Relaxed structures from a DFT study of S on P's site at the intrinsic stacking fault on (111) in AlP (F-43m)

They can include metastable forms, forms that only their symmetry keeps from distorting, and reference structures, such as a clean host or a free molecule. Many lattices were held, and may come from another functional. Learned potentials proposed many of the starting structures, and made any amorphous part.

A periodic cell with the fault and a point defect at one site (96 Al, 95 P and 1 S atoms, charge +1), relaxed in r2SCAN:
192
Lattice="11.6084 -6.7021 0 0 13.4042 0 0 0 25.2968" pbc="T T T"
Al 9.665 -3.345 0.001
Al 3.924 -0.03 0.013
Al 1.936 3.416 0.013
Al 5.815 3.358 0.001
Al 11.554 6.67 0.013
Al 1.936 10.043 0.001
P 5.801 -3.35 2.357
P 9.669 -3.347 2.362
P 0.015 0.009 2.357
P 3.856 0.009 2.357
P 7.737 0.004 2.357
P 1.935 3.336 2.357
P 5.81 3.355 2.362
P 9.678 3.352 2.357
P -0.001 6.699 2.357
P 3.872 6.699 2.357
P 7.742 6.706 2.357
P 1.935 10.048 2.362
Al 5.807 -1.117 3.148
Al 1.935 5.588 3.148
Al 9.672 5.585 3.148
Al 7.735 -4.466 3.156
Al 11.597 -4.46 3.16
Al 9.671 -1.113 3.156
Al 3.882 2.241 3.16
Al 7.744 2.236 3.156
Al 5.808 5.589 3.156
Al -0.001 8.933 3.156
Al 3.871 8.932 3.156
Al 1.936 12.274 3.16
P 7.737 -4.466 5.519
P 1.935 -1.117 5.52
P 5.799 -1.114 5.513
P 9.671 -1.116 5.519
P 0 2.235 5.52
P 3.869 2.234 5.52
P 7.741 2.236 5.519
P 1.935 5.58 5.513
P 5.806 5.587 5.519
P 9.678 5.588 5.513
P 0 8.934 5.519
P 3.869 8.934 5.519
Al 9.671 -5.584 6.311
Al 7.736 -2.232 6.308
Al 11.606 -2.232 6.311
Al 1.935 1.117 6.312
Al 5.807 1.119 6.311
Al 9.674 1.117 6.313
Al 3.872 4.47 6.311
Al 7.742 4.47 6.308
Al 1.935 7.816 6.308
Al 5.804 7.82 6.313
Al 0 11.168 6.311
Al 3.87 11.168 6.311
P 9.673 -5.585 8.676
P 3.869 -2.234 8.676
P 7.736 -2.232 8.674
P 1.934 1.117 8.676
P 5.804 1.117 8.676
P 9.673 1.117 8.678
P -0.001 4.468 8.676
P 3.869 4.468 8.676
P 7.741 4.47 8.675
P 1.934 7.817 8.675
P 5.804 7.819 8.678
P 0 11.17 8.676
Al 5.803 -3.35 9.473
Al 9.672 -3.35 9.471
Al -0.001 0 9.472
Al 3.869 0 9.472
Al 7.738 0.001 9.473
Al 1.934 3.352 9.472
Al 5.805 3.352 9.471
Al 9.674 3.352 9.473
Al 0 6.702 9.473
Al 3.869 6.702 9.473
Al 7.739 6.703 9.473
Al 1.934 10.052 9.471
P 5.803 -3.35 11.848
P 9.673 -3.351 11.847
P -0.001 0 11.848
P 3.869 0 11.848
P 7.738 0 11.848
P 1.934 3.351 11.848
P 5.804 3.351 11.847
P 9.673 3.352 11.848
P 0 6.702 11.849
P 3.868 6.702 11.848
P 7.739 6.702 11.848
P 1.934 10.053 11.847
Al 9.673 -5.584 12.639
Al 3.868 -2.234 12.639
Al 7.739 -2.234 12.64
Al 1.934 1.117 12.639
Al 5.803 1.118 12.639
Al 9.673 1.117 12.638
Al -0.001 4.468 12.64
Al 3.869 4.468 12.639
Al 7.738 4.468 12.64
Al 1.934 7.82 12.64
Al 5.804 7.819 12.638
Al 0 11.17 12.639
P 9.674 -5.585 15.019
P 3.869 -2.233 15.019
P 7.741 -2.235 15.02
P 1.935 1.118 15.018
P 5.804 1.117 15.019
P 9.673 1.117 15.016
P 0 4.468 15.019
P 3.869 4.468 15.019
P 7.737 4.467 15.02
P 1.935 7.822 15.02
P 5.804 7.82 15.016
P 0 11.171 15.019
Al 5.805 -3.351 15.799
Al 9.676 -3.352 15.804
Al 0 0.001 15.8
Al 3.869 0.001 15.8
Al 7.739 0 15.799
Al 1.935 3.351 15.8
Al 5.802 3.35 15.804
Al 9.673 3.351 15.799
Al 0 6.703 15.799
Al 3.869 6.703 15.799
Al 7.738 6.702 15.799
Al 1.935 10.056 15.804
P 5.806 -3.351 18.173
P 9.677 -3.352 18.182
P 0 0 18.178
P 3.871 0 18.178
P 7.74 0 18.173
P 5.801 3.35 18.181
P 1.935 3.353 18.178
P 9.673 3.351 18.173
P 0 6.704 18.173
P 3.87 6.704 18.173
P 7.738 6.702 18.173
P 1.935 10.058 18.182
Al 7.739 -4.469 18.957
Al 1.935 -1.111 18.959
Al 5.808 -1.118 18.954
Al 9.675 -1.115 18.957
Al 0.005 2.232 18.959
Al 3.866 2.232 18.959
Al 7.74 2.233 18.957
Al 1.935 5.59 18.954
Al 5.803 5.587 18.957
Al 9.671 5.584 18.954
Al -0.001 8.937 18.957
Al 3.871 8.937 18.957
P 7.739 -4.468 21.333
P 5.81 -1.119 21.33
P 9.675 -1.116 21.333
P 7.74 2.234 21.333
P 1.936 5.591 21.33
P 5.805 5.587 21.333
P 9.67 5.583 21.33
P 0 8.937 21.333
P 3.871 8.937 21.333
P 11.607 -4.466 21.351
P 3.873 2.237 21.351
P 1.936 12.285 21.351
Al 3.882 -2.238 22.113
Al 7.744 -2.236 22.12
Al 1.936 1.118 22.061
Al 5.815 1.11 22.113
Al 9.675 1.118 22.12
Al 0.003 4.481 22.113
Al 3.868 4.481 22.113
Al 7.736 4.467 22.12
Al 11.597 4.465 22.114
Al 1.935 7.825 22.12
Al 5.805 7.82 22.12
Al 9.665 7.812 22.113
P 9.684 -5.575 24.487
P 7.737 -2.231 24.492
P 11.605 -2.246 24.487
S 1.936 1.118 24.497
P 5.796 1.128 24.487
P 9.674 1.118 24.492
P 3.874 4.456 24.487
P 7.743 4.471 24.492
P 1.936 7.816 24.492
P 5.805 7.82 24.492
P 0.014 11.174 24.487
P 3.857 11.174 24.487
Al 5.806 -3.349 25.29
Al 7.739 0 25.29
Al 9.674 3.353 25.29
Al 0.002 6.703 25.29
Al 3.869 6.703 25.29
Al 7.74 6.702 25.29
